Relaxed surfaces of Se2Zr2P (P63mc)

Miller indices refer to the conventional cell with roughly a = 3.7 Å, c = 18.4 Å. A slab's termination, or an adsorbate's site, needn't be the most stable one. Unless it was free, the lattice is the bulk crystal's, which may come from another functional.

A (0001) slab (2 P, 4 Se and 4 Zr atoms), relaxed in r2SCAN+rVV10 with the first 4 atoms held:
10
Lattice="3.7369 0 0 -1.8684 3.2362 0 0 0 30.6049" pbc="T T F"
Zr 0 0 12.155
Se 0 2.157 13.765
Se 0 0 16.84
Zr 1.868 1.079 18.448
Se 0 0 7.498
Zr 0 2.157 9.106
P 1.868 1.079 10.631
P 0 2.157 19.973
Zr 0 0 21.499
Se 1.868 1.079 23.106
